Relaxed structures from a DFT study of a Si dangling bond (backed by two Si and one O) near the interface of Al2O3 on Si(001)

They can include metastable forms and reference structures, such as a clean host or a free molecule. Learned potentials proposed many of the starting structures, and made any amorphous part.

A reaction's end (Al54H5O93Si104, charge +1), relaxed in r2SCAN:
256
Lattice="10.8885 0 0 0 10.8885 0 0.0498 0.3116 31.9149" pbc="T T T"
O 1.368 4.204 0.122
O 4.016 7.091 0.101
Si 5.104 5.936 0.527
Si 5.987 10.432 0.497
Si 8.343 2.582 0.565
Si 0.175 5.309 0.568
Si 7.717 8.764 0.641
Si 10.681 0.439 0.703
Si 3.029 8.252 0.722
Si 2.484 3.229 0.873
Si 6.846 1.333 1.85
Si 1.363 6.966 1.817
Si 9.52 4.166 1.906
Si 6.787 6.98 1.854
Si 9.477 9.69 1.889
Si 1.383 1.526 2.035
Si 4.131 4.364 2.008
Si 4.294 9.679 2.006
Si 5.505 2.83 3.177
Si 8.169 5.592 3.189
Si 0.017 8.313 3.189
Si 2.828 0.137 3.268
Si 2.69 5.666 3.325
Si 8.191 0.136 3.356
Si 10.85 2.864 3.364
Si 5.522 8.273 3.385
Si 4.137 1.536 4.62
Si 6.833 4.216 4.572
Si 9.538 6.957 4.577
Si 1.395 9.665 4.577
Si 9.533 1.496 4.712
Si 1.367 4.25 4.66
Si 4.089 6.962 4.689
Si 6.866 9.642 4.718
Si 0.052 0.124 5.984
Si 5.476 0.157 6.005
Si 2.752 2.875 5.984
Si 8.168 2.89 6.006
Si 5.468 5.561 5.969
Si 10.892 5.615 5.988
Si 2.729 8.332 6.003
Si 8.229 8.284 6.028
Si 1.396 1.498 7.347
Si 4.113 4.226 7.343
Si 6.831 6.921 7.35
Si 6.829 1.517 7.376
Si 9.545 4.244 7.355
Si 1.38 6.962 7.36
Si 4.098 9.682 7.358
Si 9.59 9.665 7.358
Si 2.741 0.139 8.722
Si 8.22 0.143 8.705
Si 0.019 2.86 8.7
Si 5.459 2.882 8.715
Si 2.76 5.588 8.698
Si 8.193 5.588 8.727
Si 0.04 8.323 8.728
Si 5.469 8.303 8.699
Si 1.387 4.227 10.045
Si 4.106 1.508 10.051
Si 9.559 1.502 10.1
Si 6.835 4.224 10.08
Si 4.122 6.936 10.079
Si 9.552 6.978 10.065
Si 1.383 9.672 10.106
Si 6.852 9.663 10.051
Si 5.509 0.173 11.376
Si 2.73 2.844 11.398
Si 0.03 5.61 11.383
Si 2.748 8.289 11.432
Si 8.197 8.316 11.45
Si 0.017 0.135 11.486
Si 8.165 2.851 11.451
Si 5.523 5.607 11.452
Si 4.149 4.171 12.701
Si 9.527 4.285 12.72
Si 4.17 9.681 12.682
Si 1.392 1.513 12.82
Si 6.821 1.476 12.848
Si 1.367 6.928 12.794
Si 6.891 6.96 12.865
Si 9.509 9.674 12.863
Si 2.811 5.514 14.015
Si 10.833 2.937 14.066
Si 5.515 8.415 14.11
Si 2.841 10.981 14.071
Si 5.437 2.855 14.172
Si 8.26 5.566 14.239
Si 10.863 8.268 14.181
Si 8.142 0.139 14.287
Si 4.134 6.968 15.268
Si 1.434 4.187 15.371
Si 1.421 9.667 15.384
Si 9.491 1.653 15.529
Si 6.81 4.191 15.543
Si 4.093 1.462 15.562
Si 9.586 6.931 15.701
Si 6.758 9.669 15.724
Si 0.453 0.604 16.427
Si 2.156 2.279 16.57
Si 2.659 8.13 16.628
Si 5.669 5.897 16.653
Si 0.51 5.796 16.769
Si 7.946 2.727 17.038
Si 7.958 8.086 17.04
Si 5.588 0.42 17.091
O 1.564 7.008 17.191
O 6.835 6.89 17.316
O 6.96 1.377 17.509
H 4.864 5.36 17.767
O 3.596 8.719 17.794
H 0.147 0.328 17.861
O 2.203 2.351 18.235
O 0.427 5.022 18.215
O 8.505 8.745 18.409
O 8.276 3.345 18.471
O 5.199 0.362 18.733
Al 1.094 3.619 19.242
Al 1.623 0.846 19.275
O 1.519 10.02 19.278
Al 7.03 0.89 19.395
Al 3.741 8.274 19.452
O 8.793 0.614 19.594
O 2.538 4.675 19.56
O 5.444 7.628 19.591
O 0.364 2.05 19.698
Al 1.187 6.046 19.73
O 5.47 4.688 19.818
O 7.943 5.625 19.843
Al 8.658 9.648 19.929
Al 6.282 6.171 19.997
O 2.267 7.47 20.009
Al 7.616 3.788 20.127
O 10.709 7.202 20.08
O 6.589 2.287 20.318
Al 0.873 8.773 20.344
O 6.918 10.182 20.337
Al 4.453 0.199 20.412
O 2.909 1.043 20.496
Al 3.938 4.426 20.545
Al 9.837 1.611 20.621
O 0.342 4.67 20.591
Al 9.131 6.652 20.679
O 4.296 9.394 20.713
O 10.187 9.63 20.801
Al 6.04 8.714 20.966
O 9.075 3.148 21.149
O 8.091 8.12 21.078
O 4.157 3.039 21.607
O 6.128 6.616 21.766
O 5.222 0.732 21.935
Al 2.862 1.887 22.048
Al 5.864 2.497 22.05
O 3.43 5.49 21.987
O 10.601 0.936 22.056
O 6.938 4.056 22.051
Al 10.428 4.46 22.122
O 1.395 9.2 22.103
O 9.092 5.711 22.215
O 1.573 3.092 22.397
Al 10.672 10.034 22.509
Al 4.673 6.468 22.728
O 6.239 9.132 22.739
O 7.372 1.671 22.913
Al 8.222 8.453 22.874
Al 6.683 10.929 22.903
Al 8.339 3.118 22.956
Al 2.185 4.65 22.95
O 0.729 5.604 23.049
Al 7.241 5.58 23.071
O 10.008 8.307 23.173
O 2.203 0.87 23.311
O 4.002 7.962 23.258
O 8.367 10.219 23.275
O 10.089 3.194 23.425
Al 2.441 8.753 23.398
Al 0.463 1.849 23.461
Al 10.919 6.994 23.928
O 7.677 7.149 23.941
O 5.276 2.73 23.953
O 5.501 5.583 23.98
O 7.968 4.353 24.296
Al 4.999 9.169 24.268
O 10.811 10.772 24.252
O 2.986 4.183 24.448
O 5.738 10.819 24.496
O 1.48 7.825 24.569
Al 4.763 4.213 24.68
O 3.193 9.727 24.748
Al 9.186 10.46 24.842
Al 2.117 0.423 25.052
Al 5.081 1.415 25.069
O 1.043 2.065 25.259
O 10.277 6.168 25.353
Al 8.895 5.062 25.571
Al 7.421 7.672 25.615
O 5.743 8.296 25.644
O 3.448 1.555 25.679
O 8.578 9.033 25.726
Al 2.345 3.125 25.804
O 8.623 0.605 26.192
Al 2.037 8.469 26.169
O 7.747 6.104 26.432
O 1.442 10.245 26.445
O 5.914 2.008 26.534
O 4.524 4.32 26.473
O 1.892 4.909 26.674
O 3.501 7.464 26.739
O 9.9 4.232 26.799
Al 0.278 5.805 26.914
Al 3.512 5.743 27.051
Al 7.397 1.366 27.151
O 0.828 7.558 27.185
Al 5.223 8.135 27.412
Al 8.242 9.738 27.376
O 2.693 2.838 27.685
Al 4.8 2.872 27.652
O 7.245 8.291 27.719
Al 0.401 10.862 27.737
Al 9.697 2.996 27.984
O 9.943 9.734 27.989
O 7.992 2.643 28.169
O 5.637 6.518 28.209
Al 7.635 6.589 28.152
O 7.08 10.895 28.207
O 10.675 1.552 28.357
O 4.696 9.443 28.376
O 9.455 6.894 28.51
Al 10.663 8.143 28.496
Al 1.923 4.282 28.574
O 4.471 1.359 28.73
O 0.498 5.254 28.685
Al 2.749 1.452 28.805
O 3.362 5.263 28.818
O 1.795 10.914 28.933
O 5.632 3.774 28.951
Al 5.496 10.752 29.119
O 7.973 5.229 29.281
Al 5.03 5.399 29.416
Al 7.313 3.634 29.526
Al 9.816 5.428 29.628
O 9.927 3.52 29.683
O 1.713 2.689 29.894
O 0.551 8.578 29.922
Al 10.774 2.048 30.205
Al 1.398 9.937 30.396
H 2.243 2.863 30.735
O 5.703 10.941 30.837
O 0.414 0.457 31.042
O 5.538 5.57 31.031
O 7.545 3.163 31.148
O 10.268 6.02 31.183
H 8.182 8.696 31.169
O 2.628 9.627 31.508
H 3.259 2.9 31.605
O 9.769 1.98 31.882

A reaction's end (Al54H5O93Si104, charge +1), relaxed in r2SCAN:
256
Lattice="10.8885 0 0 0 10.8885 0 0.0498 0.3116 31.9149" pbc="T T T"
O 3.98 7.098 0.09
O 1.299 4.254 0.191
Si 8.326 2.58 0.536
Si 5.086 5.96 0.486
Si 5.983 10.405 0.482
Si 10.615 0.424 0.648
Si 0.081 5.379 0.578
Si 7.703 8.734 0.621
Si 3.002 8.266 0.714
Si 2.296 3.304 1.036
Si 6.836 1.318 1.825
Si 1.33 6.99 1.809
Si 6.763 6.969 1.848
Si 9.467 4.172 1.898
Si 4.134 4.33 1.932
Si 9.451 9.673 1.872
Si 1.336 1.447 2.01
Si 4.287 9.669 1.999
Si 5.486 2.802 3.151
Si 8.134 5.587 3.196
Si 10.879 8.32 3.192
Si 2.825 0.123 3.263
Si 8.169 0.121 3.337
Si 10.83 2.875 3.336
Si 2.643 5.635 3.277
Si 5.507 8.263 3.379
Si 4.119 1.53 4.612
Si 6.801 4.2 4.56
Si 9.514 6.952 4.572
Si 1.379 9.659 4.572
Si 9.521 1.474 4.687
Si 1.345 4.238 4.652
Si 4.077 6.926 4.656
Si 6.851 9.633 4.712
Si 0.039 0.118 5.978
Si 5.46 0.146 5.994
Si 2.736 2.866 5.976
Si 8.156 2.876 5.983
Si 5.448 5.543 5.963
Si 10.871 5.608 5.979
Si 2.711 8.302 5.976
Si 8.211 8.277 6.026
Si 1.381 1.49 7.342
Si 4.094 4.215 7.34
Si 9.526 4.231 7.343
Si 6.813 6.91 7.341
Si 4.084 9.66 7.337
Si 6.818 1.503 7.363
Si 1.364 6.95 7.352
Si 9.576 9.658 7.353
Si 2.728 0.122 8.707
Si 8.207 0.134 8.701
Si 5.45 2.871 8.705
Si 10.891 2.852 8.694
Si 2.744 5.58 8.694
Si 8.178 5.576 8.717
Si 0.028 8.315 8.72
Si 5.454 8.292 8.692
Si 4.095 1.492 10.039
Si 1.373 4.218 10.041
Si 6.839 9.653 10.045
Si 9.546 1.493 10.096
Si 6.823 4.214 10.075
Si 4.109 6.927 10.075
Si 9.54 6.967 10.056
Si 1.371 9.663 10.101
Si 5.498 0.164 11.372
Si 2.72 2.832 11.388
Si 8.154 2.844 11.449
Si 0.018 5.603 11.379
Si 5.512 5.599 11.448
Si 2.738 8.281 11.43
Si 8.188 8.307 11.444
Si 10.896 0.127 11.482
Si 4.139 4.161 12.696
Si 9.517 4.278 12.719
Si 4.161 9.673 12.681
Si 1.384 1.506 12.816
Si 6.81 1.468 12.845
Si 1.358 6.92 12.792
Si 6.882 6.953 12.862
Si 9.5 9.666 12.859
Si 2.802 5.505 14.012
Si 10.826 2.93 14.064
Si 5.51 8.411 14.11
Si 2.834 10.977 14.069
Si 5.428 2.849 14.172
Si 8.252 5.56 14.239
Si 10.857 8.263 14.179
Si 8.132 11.022 14.285
Si 4.13 6.96 15.263
Si 1.426 4.179 15.372
Si 1.415 9.665 15.381
Si 9.483 1.647 15.527
Si 6.803 4.183 15.542
Si 4.086 1.456 15.565
Si 9.581 6.926 15.699
Si 6.749 9.667 15.728
Si 0.44 0.595 16.431
Si 2.148 2.27 16.577
Si 2.659 8.129 16.624
Si 5.664 5.893 16.653
Si 0.508 5.794 16.77
Si 7.942 2.723 17.044
Si 7.956 8.085 17.04
Si 5.583 0.421 17.104
O 1.56 7.009 17.175
O 6.834 6.885 17.301
O 6.958 1.374 17.512
H 4.86 5.355 17.766
O 3.601 8.713 17.787
H 0.123 0.307 17.858
O 2.212 2.347 18.238
O 0.43 5.023 18.214
O 8.508 8.746 18.402
O 8.28 3.351 18.469
O 5.191 0.366 18.74
Al 1.63 0.851 19.292
Al 1.089 3.624 19.251
O 1.526 10.027 19.269
Al 7.032 0.888 19.412
Al 3.754 8.273 19.449
O 8.795 0.615 19.599
O 2.535 4.675 19.568
O 5.458 7.632 19.582
O 0.36 2.053 19.682
Al 1.191 6.05 19.745
O 5.462 4.7 19.819
O 7.948 5.626 19.85
Al 8.663 9.642 19.933
Al 6.287 6.172 20.009
O 2.275 7.475 20
Al 7.633 3.789 20.14
O 10.717 7.207 20.084
O 6.595 2.296 20.319
Al 0.883 8.782 20.346
O 6.921 10.173 20.329
Al 4.45 0.2 20.428
O 2.908 1.046 20.516
Al 9.844 1.609 20.625
Al 3.937 4.432 20.557
O 0.331 4.677 20.59
Al 9.145 6.644 20.693
O 4.301 9.392 20.713
O 10.197 9.635 20.796
Al 6.046 8.707 20.977
O 8.107 8.119 21.083
O 9.086 3.145 21.155
O 4.16 3.043 21.616
O 6.129 6.638 21.766
O 5.239 0.736 21.934
O 10.635 0.939 22.041
O 3.434 5.501 21.989
Al 2.852 1.906 22.063
Al 5.871 2.506 22.061
O 6.949 4.066 22.052
Al 10.454 4.45 22.141
O 1.409 9.218 22.102
O 9.106 5.703 22.224
O 1.562 3.108 22.392
Al 10.677 10.043 22.507
Al 4.677 6.476 22.736
O 6.247 9.143 22.743
O 7.386 1.678 22.91
Al 8.239 8.457 22.881
Al 6.694 10.937 22.907
Al 8.349 3.126 22.965
Al 2.197 4.654 22.963
O 0.742 5.612 23.056
Al 7.251 5.586 23.087
O 10.027 8.315 23.174
O 2.217 0.887 23.336
O 4.011 7.972 23.261
O 8.38 10.227 23.257
O 10.095 3.18 23.44
Al 2.457 8.779 23.402
Al 0.461 1.822 23.498
Al 0.047 7.003 23.942
O 7.69 7.158 23.948
O 5.306 2.743 23.958
O 5.515 5.585 23.975
O 10.795 10.82 24.242
O 7.982 4.359 24.305
Al 5.015 9.181 24.272
O 3.009 4.164 24.434
O 5.762 10.834 24.503
O 1.495 7.851 24.57
Al 4.776 4.221 24.693
O 3.229 9.752 24.742
Al 9.18 10.486 24.834
Al 2.178 0.454 25.086
Al 5.107 1.434 25.079
O 1.069 2.066 25.292
O 10.289 6.176 25.361
Al 8.906 5.077 25.582
Al 7.441 7.69 25.629
O 5.755 8.301 25.642
O 3.482 1.592 25.703
O 8.603 9.05 25.706
Al 2.344 3.168 25.842
O 8.609 0.61 26.195
Al 2.052 8.466 26.178
O 7.755 6.113 26.434
O 1.477 10.246 26.444
O 4.518 4.346 26.477
O 5.92 2.028 26.55
O 1.871 4.908 26.595
O 3.512 7.446 26.739
O 9.902 4.255 26.825
Al 0.305 5.778 26.925
Al 3.427 5.718 27.041
Al 7.397 1.381 27.166
O 0.851 7.548 27.186
Al 5.223 8.121 27.4
Al 8.271 9.767 27.36
O 2.754 2.887 27.736
Al 4.76 2.867 27.652
O 7.289 8.31 27.692
Al 0.449 10.895 27.731
Al 9.714 3.003 27.996
O 9.981 9.757 27.971
O 8.009 2.651 28.176
O 5.696 6.554 28.243
Al 7.652 6.608 28.153
O 7.086 10.903 28.214
O 10.701 1.573 28.335
O 4.704 9.427 28.37
O 9.481 6.9 28.504
Al 10.683 8.156 28.477
O 0.549 5.251 28.707
O 4.472 1.359 28.761
Al 1.948 4.215 28.813
O 3.356 5.298 28.828
O 5.632 3.784 28.935
Al 2.748 1.557 28.959
O 1.824 10.966 28.952
Al 5.486 10.752 29.093
O 7.99 5.238 29.278
Al 5.038 5.41 29.38
Al 7.313 3.648 29.504
Al 9.834 5.432 29.603
O 9.945 3.533 29.698
O 0.575 8.585 29.91
O 1.749 2.74 29.962
Al 10.925 2.117 30.169
Al 1.401 9.961 30.372
O 5.696 10.905 30.828
O 0.385 0.46 31.024
O 5.527 5.581 31.012
O 7.517 3.175 31.137
H 4.648 2.094 31.227
O 10.22 6.064 31.172
H 8.173 8.658 31.157
O 2.597 9.662 31.532
H 4.383 2.695 31.588
O 9.756 2.002 31.898

A reaction's end (Al54H5O93Si104, charge +1), relaxed in r2SCAN:
256
Lattice="10.8885 0 0 0 10.8885 0 0.0498 0.3116 31.9149" pbc="T T T"
O 1.409 4.232 0.042
O 4.056 7.015 0.023
Si 0.205 5.291 0.53
Si 5.998 10.421 0.487
Si 8.332 2.627 0.564
Si 7.725 8.755 0.627
Si 10.635 0.469 0.651
Si 2.518 3.175 0.681
Si 5.079 5.93 0.696
Si 3.054 8.207 0.652
Si 6.847 1.337 1.829
Si 1.378 6.955 1.78
Si 1.389 1.542 1.947
Si 9.553 4.167 1.9
Si 6.821 6.99 1.883
Si 9.48 9.698 1.866
Si 4.05 4.297 2.023
Si 4.294 9.646 1.965
Si 2.815 0.13 3.202
Si 5.503 2.821 3.167
Si 8.195 5.578 3.194
Si 0.032 8.317 3.152
Si 8.196 0.139 3.336
Si 10.882 2.851 3.335
Si 2.675 5.665 3.323
Si 5.517 8.277 3.388
Si 1.403 9.667 4.547
Si 4.127 1.512 4.587
Si 6.836 4.207 4.56
Si 9.557 6.964 4.56
Si 9.55 1.493 4.687
Si 1.363 4.243 4.655
Si 4.089 6.953 4.681
Si 6.871 9.651 4.706
Si 0.059 0.118 5.964
Si 5.471 0.154 5.991
Si 2.757 2.864 5.964
Si 8.179 2.881 5.988
Si 5.475 5.555 5.959
Si 10.894 5.614 5.981
Si 2.731 8.334 5.984
Si 8.236 8.285 6.01
Si 1.399 1.492 7.333
Si 4.118 4.215 7.328
Si 9.544 4.241 7.345
Si 6.837 6.92 7.335
Si 1.385 6.962 7.347
Si 4.099 9.678 7.347
Si 9.596 9.663 7.344
Si 6.833 1.514 7.358
Si 2.743 0.136 8.712
Si 8.223 0.139 8.692
Si 0.022 2.857 8.687
Si 5.466 2.878 8.704
Si 2.765 5.583 8.683
Si 8.195 5.586 8.717
Si 0.043 8.32 8.717
Si 5.473 8.3 8.687
Si 4.11 1.504 10.041
Si 1.391 4.224 10.034
Si 6.856 9.66 10.041
Si 9.56 1.499 10.089
Si 6.837 4.222 10.073
Si 4.126 6.931 10.068
Si 9.556 6.975 10.056
Si 1.385 9.67 10.098
Si 5.512 0.17 11.369
Si 2.734 2.842 11.389
Si 8.168 2.849 11.444
Si 0.033 5.606 11.374
Si 5.525 5.604 11.446
Si 2.752 8.285 11.424
Si 8.2 8.314 11.443
Si 0.018 0.133 11.479
Si 4.151 4.169 12.697
Si 9.53 4.283 12.714
Si 4.173 9.677 12.677
Si 1.394 1.512 12.813
Si 6.822 1.474 12.842
Si 1.371 6.925 12.788
Si 6.894 6.958 12.859
Si 9.511 9.672 12.858
Si 2.812 5.511 14.013
Si 10.835 2.934 14.063
Si 5.518 8.413 14.108
Si 2.844 10.981 14.065
Si 5.439 2.853 14.17
Si 8.263 5.564 14.235
Si 10.867 8.266 14.176
Si 8.142 11.026 14.284
Si 4.138 6.964 15.265
Si 1.434 4.184 15.371
Si 1.425 9.665 15.377
Si 9.491 1.65 15.528
Si 6.814 4.188 15.541
Si 4.093 1.461 15.562
Si 9.588 6.931 15.698
Si 6.758 9.67 15.724
Si 0.452 0.598 16.425
Si 2.154 2.276 16.573
Si 2.663 8.13 16.625
Si 5.674 5.895 16.653
Si 0.512 5.796 16.77
Si 7.946 2.723 17.043
Si 7.961 8.088 17.039
Si 5.586 0.42 17.097
O 1.566 7.008 17.18
O 6.839 6.891 17.308
O 6.959 1.376 17.512
H 4.873 5.354 17.768
O 3.597 8.716 17.794
H 0.145 0.314 17.857
O 2.199 2.349 18.237
O 0.429 5.024 18.216
O 8.507 8.746 18.407
O 8.275 3.344 18.475
O 5.193 0.365 18.738
Al 1.083 3.619 19.249
Al 1.621 0.845 19.283
O 1.52 10.02 19.279
Al 7.026 0.888 19.405
Al 3.741 8.273 19.454
O 8.789 0.612 19.6
O 2.527 4.67 19.576
O 5.444 7.626 19.595
O 0.358 2.048 19.698
Al 1.182 6.043 19.745
O 5.451 4.692 19.828
O 7.936 5.62 19.852
Al 8.655 9.643 19.934
Al 6.274 6.166 20.012
O 2.266 7.469 20.007
Al 7.619 3.783 20.138
O 10.707 7.2 20.088
O 6.583 2.288 20.324
Al 0.872 8.773 20.347
O 6.913 10.176 20.336
Al 4.447 0.201 20.422
O 2.903 1.046 20.508
Al 9.833 1.608 20.628
Al 3.925 4.425 20.565
O 0.324 4.669 20.594
Al 9.13 6.644 20.689
O 4.292 9.395 20.714
O 10.188 9.63 20.8
Al 6.035 8.712 20.975
O 8.092 8.116 21.084
O 9.071 3.142 21.157
O 4.149 3.036 21.624
O 6.123 6.62 21.775
O 5.222 0.732 21.942
O 3.422 5.488 22.005
O 10.604 0.935 22.057
Al 2.845 1.892 22.06
Al 5.859 2.5 22.065
O 6.935 4.058 22.057
Al 10.436 4.455 22.139
O 1.396 9.199 22.107
O 9.093 5.706 22.225
O 1.562 3.101 22.413
Al 10.671 10.034 22.509
Al 4.669 6.464 22.74
O 6.235 9.135 22.747
O 7.368 1.674 22.921
Al 8.223 8.449 22.881
Al 6.68 10.931 22.913
Al 8.335 3.121 22.965
Al 2.189 4.646 22.987
O 0.73 5.601 23.067
Al 7.235 5.58 23.082
O 10.011 8.308 23.178
O 2.186 0.873 23.322
O 4.001 7.96 23.262
O 8.367 10.22 23.261
O 10.081 3.186 23.436
Al 2.442 8.752 23.403
Al 0.451 1.838 23.484
Al 10.919 6.997 23.942
O 5.282 2.741 23.974
O 5.503 5.581 23.987
O 7.675 7.149 23.952
O 7.963 4.357 24.305
Al 4.995 9.172 24.275
O 10.803 10.783 24.253
O 2.997 4.171 24.476
O 5.737 10.825 24.507
O 1.487 7.823 24.577
Al 4.775 4.222 24.721
O 3.2 9.73 24.742
Al 9.177 10.46 24.83
Al 2.115 0.417 25.064
Al 5.053 1.417 25.073
O 1.025 2.06 25.289
O 10.266 6.187 25.367
Al 8.879 5.09 25.575
Al 7.413 7.684 25.627
O 3.424 1.553 25.671
O 5.729 8.294 25.654
O 8.581 9.035 25.71
Al 2.33 3.121 25.84
O 8.583 0.597 26.169
Al 2.04 8.451 26.184
O 7.723 6.112 26.449
O 1.45 10.218 26.445
O 4.552 4.371 26.513
O 5.856 2.003 26.556
O 1.861 4.883 26.657
O 9.891 4.251 26.79
O 3.504 7.435 26.769
Al 0.28 5.773 26.926
Al 7.353 1.357 27.119
Al 3.425 5.708 27.06
O 0.842 7.53 27.198
Al 5.213 8.136 27.427
Al 8.249 9.765 27.357
O 2.791 2.874 27.712
Al 4.764 2.871 27.697
O 7.256 8.316 27.697
Al 0.427 10.868 27.733
Al 9.695 2.969 27.916
O 9.955 9.738 27.961
O 7.98 2.652 28.084
Al 7.639 6.627 28.165
O 7.068 10.908 28.205
O 10.631 1.533 28.305
O 5.687 6.583 28.338
O 4.687 9.45 28.377
O 9.462 6.898 28.505
Al 10.666 8.151 28.48
O 0.498 5.223 28.703
O 4.451 1.377 28.809
Al 1.915 4.209 28.758
Al 2.714 1.554 28.95
O 3.365 5.262 28.861
O 1.803 10.956 28.938
O 5.688 3.77 28.984
Al 5.472 10.77 29.113
O 7.952 5.274 29.306
Al 5.047 5.37 29.389
Al 7.432 3.621 29.473
O 9.791 3.5 29.643
Al 9.812 5.431 29.608
O 1.616 2.733 29.832
O 0.54 8.597 29.913
Al 10.834 2.098 30.137
Al 1.394 9.958 30.375
O 5.736 10.927 30.83
O 0.381 0.466 31.017
O 5.596 5.423 31.137
O 7.447 3.396 31.211
O 10.249 6.001 31.178
H 8.179 8.662 31.161
H 6.246 4.684 31.323
O 2.654 9.582 31.446
H 3.393 2.884 31.508
O 9.701 2.001 31.832
